Relaxed structures: I4/mmm TiH2(101) on P-3m1 PtSe2(0001)

13 cells of TiH2(101) on 9 of PtSe2(0001), with [17-1] along [11-20]; the film is strained by +2.4% and −2.8% in the plane and +0.2% along its normal. The learned potential PET-MAD placed the film on the substrate, for up to three pairs of terminations. DFT then relaxed up to 6 Å on each side of the interface, with the rest of the substrate held and the rest of the film rigid, and the same atoms of each slab alone.

The strained slab of I4/mmm TiH2(101) alone (104 H and 52 Ti atoms), relaxed in r2SCAN+rVV10:
156
Lattice="11.1908 0 0 -5.5954 9.6915 0 0 0 22.4" pbc="T T F"
H 1.436 0.646 6.51
H 4.449 1.391 6.51
H 7.462 2.137 6.511
H -0.716 2.882 6.511
H 2.297 3.628 6.51
H 5.309 4.374 6.51
H -2.869 5.119 6.51
H 0.144 5.864 6.51
H 3.157 6.61 6.51
H 6.17 7.356 6.51
H -2.007 8.101 6.51
H 1.006 8.846 6.51
H 4.018 9.592 6.511
Ti 3.159 0.148 7.347
Ti 6.172 0.893 7.347
Ti 9.185 1.639 7.347
Ti 1.007 2.384 7.347
Ti 4.02 3.13 7.347
Ti 7.032 3.876 7.347
Ti -1.145 4.621 7.347
Ti 1.868 5.366 7.347
Ti 4.88 6.112 7.347
Ti -3.297 6.858 7.347
Ti -0.284 7.603 7.347
Ti 2.729 8.348 7.347
Ti 5.742 9.094 7.347
H 7.892 0.4 7.957
H -0.286 1.146 7.957
H 2.727 1.891 7.957
H 5.74 2.637 7.957
H 8.753 3.382 7.957
H 0.575 4.128 7.957
H 3.588 4.873 7.957
H 6.601 5.619 7.957
H -1.577 6.364 7.957
H 1.436 7.11 7.957
H 4.449 7.855 7.957
H -3.729 8.601 7.957
H -0.716 9.346 7.957
H 3.153 0.171 9.232
H 6.166 0.916 9.232
H 9.178 1.662 9.232
H 1.001 2.407 9.232
H 4.014 3.153 9.232
H 7.026 3.899 9.232
H -1.152 4.644 9.232
H 1.861 5.389 9.232
H 4.874 6.135 9.232
H -3.304 6.881 9.232
H -0.291 7.626 9.232
H 2.722 8.371 9.232
H 5.735 9.117 9.232
Ti 7.887 0.422 9.916
Ti -0.29 1.168 9.916
Ti 2.723 1.913 9.916
Ti 5.735 2.659 9.916
Ti 8.748 3.405 9.916
Ti 0.57 4.15 9.916
Ti 3.583 4.895 9.916
Ti 6.596 5.641 9.916
Ti -1.582 6.387 9.916
Ti 1.431 7.132 9.916
Ti 4.444 7.877 9.916
Ti -3.734 8.623 9.916
Ti -0.721 9.368 9.916
H 1.428 0.678 10.548
H 4.441 1.423 10.548
H 7.454 2.169 10.548
H -0.724 2.914 10.548
H 2.289 3.66 10.548
H 5.302 4.405 10.548
H -2.876 5.151 10.548
H 0.137 5.896 10.548
H 3.15 6.642 10.548
H 6.163 7.387 10.548
H -2.015 8.133 10.548
H 0.998 8.878 10.548
H 4.011 9.624 10.548
H 7.871 0.46 11.841
H -0.307 1.206 11.841
H 2.705 1.951 11.841
H 5.718 2.696 11.841
H 8.731 3.442 11.841
H 0.553 4.188 11.841
H 3.566 4.933 11.841
H 6.579 5.678 11.841
H -1.599 6.424 11.841
H 1.414 7.17 11.841
H 4.427 7.915 11.841
H -3.751 8.661 11.841
H -0.738 9.406 11.841
Ti 1.412 0.716 12.461
Ti 4.425 1.462 12.461
Ti 7.437 2.207 12.461
Ti -0.74 2.953 12.461
Ti 2.273 3.698 12.461
Ti 5.285 4.444 12.461
Ti -2.892 5.189 12.461
Ti 0.121 5.935 12.461
Ti 3.133 6.68 12.461
Ti 6.146 7.426 12.461
Ti -2.032 8.171 12.461
Ti 0.981 8.917 12.461
Ti 3.994 9.662 12.461
H 3.132 0.225 13.121
H 6.145 0.971 13.121
H 9.158 1.716 13.121
H 0.98 2.462 13.121
H 3.993 3.207 13.121
H 7.005 3.953 13.121
H -1.172 4.698 13.121
H 1.841 5.444 13.121
H 4.853 6.189 13.121
H -3.325 6.935 13.121
H -0.312 7.68 13.121
H 2.701 8.426 13.121
H 5.714 9.171 13.121
H 9.571 0.004 14.371
H 1.393 0.75 14.371
H 4.406 1.495 14.371
H 7.419 2.24 14.371
H -0.759 2.986 14.371
H 2.254 3.731 14.371
H 5.267 4.477 14.371
H -2.911 5.223 14.371
H 0.102 5.968 14.371
H 3.115 6.713 14.371
H 6.128 7.459 14.371
H -2.05 8.204 14.371
H 0.963 8.95 14.371
Ti 3.113 0.256 14.965
Ti 6.126 1.002 14.965
Ti 9.139 1.747 14.965
Ti 0.961 2.493 14.965
Ti 3.974 3.238 14.965
Ti 6.987 3.984 14.965
Ti -1.191 4.729 14.965
Ti 1.822 5.475 14.965
Ti 4.835 6.22 14.965
Ti -3.343 6.966 14.965
Ti -0.33 7.711 14.965
Ti 2.683 8.457 14.965
Ti 5.696 9.202 14.965
H 7.849 0.505 15.745
H -0.329 1.25 15.745
H 2.684 1.996 15.745
H 5.697 2.741 15.745
H 8.71 3.487 15.745
H 0.531 4.232 15.745
H 3.545 4.978 15.745
H 6.557 5.723 15.745
H -1.62 6.469 15.745
H 1.392 7.214 15.745
H 4.405 7.96 15.745
H -3.773 8.705 15.745
H -0.76 9.451 15.745
